Relaxed structures from a DFT study of hexafluorobutadiene adsorbed on bare Ni(111)

They can include metastable forms and reference structures, such as a clean host or a free molecule. Learned potentials proposed many of the starting structures, and made any amorphous part.

A slab (C4F6Ni64, net moment 48 μB), relaxed in r2SCAN+rVV10 with the first 32 atoms held:
74
Lattice="9.8011 0 0 -4.9006 8.488 0 0 0 27" pbc="T T F"
Ni 0 1.415 5
Ni 2.45 1.415 5
Ni 4.901 1.415 5
Ni 7.351 1.415 5
Ni -1.225 3.537 5
Ni 1.225 3.537 5
Ni 3.675 3.537 5
Ni 6.126 3.537 5
Ni -2.45 5.659 5
Ni 0 5.659 5
Ni 2.45 5.659 5
Ni 4.901 5.659 5
Ni -3.675 7.781 5
Ni -1.225 7.781 5
Ni 1.225 7.781 5
Ni 3.675 7.781 5
Ni 1.225 0.707 7.001
Ni 3.675 0.707 7.001
Ni 6.126 0.707 7.001
Ni 8.576 0.707 7.001
Ni 0 2.829 7.001
Ni 2.45 2.829 7.001
Ni 4.901 2.829 7.001
Ni 7.351 2.829 7.001
Ni -1.225 4.951 7.001
Ni 1.225 4.951 7.001
Ni 3.675 4.951 7.001
Ni 6.126 4.951 7.001
Ni -2.45 7.073 7.001
Ni 0 7.073 7.001
Ni 2.45 7.073 7.001
Ni 4.901 7.073 7.001
Ni 1.233 2.107 8.989
Ni 3.696 2.106 8.983
Ni 6.141 2.104 8.996
Ni 8.579 2.102 9
Ni 0.01 4.238 8.99
Ni 2.465 4.242 8.999
Ni 4.914 4.235 8.984
Ni 7.356 4.225 9.007
Ni -3.665 6.359 8.984
Ni -1.205 6.365 8.985
Ni 1.244 6.371 9.005
Ni 3.684 6.366 8.983
Ni -2.434 8.479 8.991
Ni 0.025 8.486 9.003
Ni 2.463 8.481 8.993
Ni 4.901 8.476 8.998
Ni 3.667 3.516 10.94
Ni 4.95 5.654 10.947
Ni 0.029 1.4 10.979
Ni 2.461 1.401 10.976
Ni 4.901 1.425 11.039
Ni 7.378 1.402 11.043
Ni -1.194 3.528 10.974
Ni 1.232 3.511 10.974
Ni 6.15 3.558 11.008
Ni 0.01 5.641 10.974
Ni 2.473 5.61 11.003
Ni -2.416 5.66 10.974
Ni 3.714 7.747 11.046
Ni -3.646 7.769 10.978
Ni -1.212 7.768 10.981
Ni 1.243 7.774 11.038
C 5.431 1.726 12.837
C 3.185 7.43 12.842
C 6.78 1.078 12.867
C 1.836 8.079 12.864
F 5.639 3.119 13.092
F 2.975 6.038 13.096
F 4.549 1.355 13.788
F 7.623 1.642 13.811
F 0.986 7.512 13.801
F 4.063 7.8 13.796

A slab (C4F6Ni64, net moment 48.9 μB), relaxed in r2SCAN+rVV10 with the first 32 atoms held:
74
Lattice="9.8011 0 0 -4.9006 8.488 0 0 0 27" pbc="T T F"
Ni 0 1.415 5
Ni 2.45 1.415 5
Ni 4.901 1.415 5
Ni 7.351 1.415 5
Ni -1.225 3.537 5
Ni 1.225 3.537 5
Ni 3.675 3.537 5
Ni 6.126 3.537 5
Ni -2.45 5.659 5
Ni 0 5.659 5
Ni 2.45 5.659 5
Ni 4.901 5.659 5
Ni -3.675 7.781 5
Ni -1.225 7.781 5
Ni 1.225 7.781 5
Ni 3.675 7.781 5
Ni 1.225 0.707 7.001
Ni 3.675 0.707 7.001
Ni 6.126 0.707 7.001
Ni 8.576 0.707 7.001
Ni 0 2.829 7.001
Ni 2.45 2.829 7.001
Ni 4.901 2.829 7.001
Ni 7.351 2.829 7.001
Ni -1.225 4.951 7.001
Ni 1.225 4.951 7.001
Ni 3.675 4.951 7.001
Ni 6.126 4.951 7.001
Ni -2.45 7.073 7.001
Ni 0 7.073 7.001
Ni 2.45 7.073 7.001
Ni 4.901 7.073 7.001
Ni -1.208 2.117 8.978
Ni 1.244 2.116 8.986
Ni 3.691 2.107 8.991
Ni 6.137 2.106 8.982
Ni -2.435 4.242 8.976
Ni 2.455 4.247 8.991
Ni 4.912 4.237 8.979
Ni 0.016 4.254 8.987
Ni -3.654 6.357 8.997
Ni -1.204 6.364 9.007
Ni 1.22 6.366 9.031
Ni 3.676 6.36 8.985
Ni -4.885 8.476 8.983
Ni -2.417 8.47 9.004
Ni 0.018 8.465 9.02
Ni 2.445 8.464 8.997
Ni 7.401 1.437 10.94
Ni -1.193 3.49 10.939
Ni 6.127 3.52 10.944
Ni 0.033 1.401 10.965
Ni 2.461 1.409 10.974
Ni 4.911 1.45 10.982
Ni 1.25 3.512 10.977
Ni 3.687 3.533 10.968
Ni -2.481 5.629 10.987
Ni 2.476 5.627 10.988
Ni 4.903 5.642 10.963
Ni -3.662 7.778 10.97
Ni 3.727 7.772 10.952
Ni -0.014 5.594 11.068
Ni -1.215 7.771 11.07
Ni 1.291 7.8 11.14
C -0.651 5.85 12.851
C -0.778 7.341 12.943
C 0.452 8.118 12.947
F -2.011 5.372 13.029
C 1.841 7.729 12.973
F 5.137 0.938 13.319
F 7.576 0.184 13.484
F 2.209 6.543 13.507
F -0.012 5.262 13.891
F -1.677 7.788 13.879

A slab (C4F6Ni64, net moment 37.7 μB), relaxed in rev-vdW-DF2 with the first 32 atoms held:
74
Lattice="9.8913 0 0 -4.9457 8.5661 0 0 0 27.2484" pbc="T T F"
Ni 0 1.428 5.046
Ni 2.472 1.428 5.046
Ni 4.946 1.428 5.046
Ni 7.419 1.428 5.046
Ni -1.236 3.57 5.046
Ni 1.236 3.57 5.046
Ni 3.709 3.57 5.046
Ni 6.182 3.57 5.046
Ni -2.473 5.711 5.046
Ni 0 5.711 5.046
Ni 2.473 5.711 5.046
Ni 4.946 5.711 5.046
Ni -3.709 7.853 5.046
Ni -1.236 7.853 5.046
Ni 1.236 7.853 5.046
Ni 3.709 7.853 5.046
Ni 1.236 0.714 7.065
Ni 3.709 0.714 7.065
Ni 6.182 0.714 7.065
Ni 8.655 0.714 7.065
Ni 0 2.855 7.065
Ni 2.472 2.855 7.065
Ni 4.946 2.855 7.065
Ni 7.419 2.855 7.065
Ni -1.236 4.997 7.065
Ni 1.236 4.997 7.065
Ni 3.709 4.997 7.065
Ni 6.182 4.997 7.065
Ni -2.473 7.138 7.065
Ni 0 7.138 7.065
Ni 2.473 7.138 7.065
Ni 4.946 7.138 7.065
Ni 4.967 0 9.102
Ni 7.424 0.001 9.093
Ni 1.236 2.131 9.076
Ni 3.723 2.127 9.077
Ni 6.186 2.131 9.082
Ni 8.646 2.127 9.097
Ni -2.467 4.275 9.076
Ni 0.004 4.279 9.076
Ni 2.475 4.28 9.068
Ni 4.948 4.278 9.064
Ni -3.701 6.424 9.069
Ni -1.223 6.428 9.074
Ni 1.245 6.436 9.088
Ni 3.711 6.43 9.071
Ni -2.462 8.563 9.075
Ni 4.94 8.559 9.087
Ni 3.7 3.564 11.044
Ni 4.971 5.705 11.043
Ni 0.007 1.423 11.072
Ni 2.475 1.423 11.069
Ni -1.223 3.568 11.073
Ni 1.234 3.557 11.071
Ni 6.2 3.599 11.054
Ni -2.454 5.717 11.068
Ni 0.006 5.706 11.071
Ni 2.476 5.672 11.053
Ni -3.692 7.849 11.068
Ni -1.224 7.846 11.071
Ni 4.936 1.449 11.166
Ni 7.405 1.436 11.189
Ni 1.272 7.835 11.191
Ni 3.738 7.824 11.169
C 6.76 1.1 13.021
C 5.357 1.651 13.022
C 3.316 7.623 13.025
C 1.912 8.173 13.022
F 5.382 2.98 13.434
F 3.293 6.297 13.443
F 4.455 1.041 13.844
F 4.217 8.239 13.843
F 7.574 1.754 13.94
F 1.098 7.521 13.942

A slab (C4F6Ni64, net moment 37.9 μB), relaxed in vdW-DF2 with the first 32 atoms held:
74
Lattice="10.2343 0 0 -5.1172 8.8632 0 0 0 28.1934" pbc="T T F"
Ni 0 1.478 5.221
Ni 2.558 1.478 5.221
Ni 5.118 1.478 5.221
Ni 7.676 1.478 5.221
Ni -1.279 3.693 5.221
Ni 1.279 3.693 5.221
Ni 3.837 3.693 5.221
Ni 6.397 3.693 5.221
Ni -2.558 5.909 5.221
Ni 0 5.909 5.221
Ni 2.558 5.909 5.221
Ni 5.118 5.909 5.221
Ni -3.837 8.125 5.221
Ni -1.279 8.125 5.221
Ni 1.279 8.125 5.221
Ni 3.837 8.125 5.221
Ni 1.279 0.738 7.31
Ni 3.837 0.738 7.31
Ni 6.397 0.738 7.31
Ni 8.955 0.738 7.31
Ni 0 2.954 7.31
Ni 2.558 2.954 7.31
Ni 5.118 2.954 7.31
Ni 7.676 2.954 7.31
Ni -1.279 5.17 7.31
Ni 1.279 5.17 7.31
Ni 3.837 5.17 7.31
Ni 6.397 5.17 7.31
Ni -2.558 7.386 7.31
Ni 0 7.386 7.31
Ni 2.558 7.386 7.31
Ni 5.118 7.386 7.31
Ni 2.566 -0.001 9.387
Ni 5.137 0.004 9.423
Ni 7.676 0.005 9.413
Ni 1.274 2.205 9.387
Ni 3.851 2.198 9.393
Ni 6.395 2.203 9.399
Ni 8.936 2.199 9.418
Ni 0 4.43 9.387
Ni 2.556 4.431 9.376
Ni 5.114 4.428 9.372
Ni 7.677 4.425 9.388
Ni -3.835 6.65 9.38
Ni -1.268 6.655 9.385
Ni 1.283 6.668 9.405
Ni 3.835 6.662 9.386
Ni 5.101 8.856 9.406
Ni 3.817 3.692 11.419
Ni 6.413 3.744 11.427
Ni 2.553 5.856 11.425
Ni 5.142 5.905 11.419
Ni 0.004 1.478 11.455
Ni 2.552 1.476 11.452
Ni -1.269 3.7 11.456
Ni 1.268 3.68 11.452
Ni -2.542 5.923 11.451
Ni -0.002 5.904 11.453
Ni -3.823 8.125 11.452
Ni -1.274 8.119 11.454
Ni 5.092 1.505 11.582
Ni 7.656 1.502 11.606
Ni 1.313 8.101 11.606
Ni 3.871 8.098 11.588
C 6.984 1.119 13.475
C 5.583 1.685 13.466
C 3.372 7.922 13.471
C 1.971 8.488 13.477
F 5.62 3.045 13.866
F 3.337 6.566 13.877
F 4.668 1.091 14.323
F 4.288 8.523 14.323
F 7.81 1.779 14.424
F 1.143 7.831 14.426
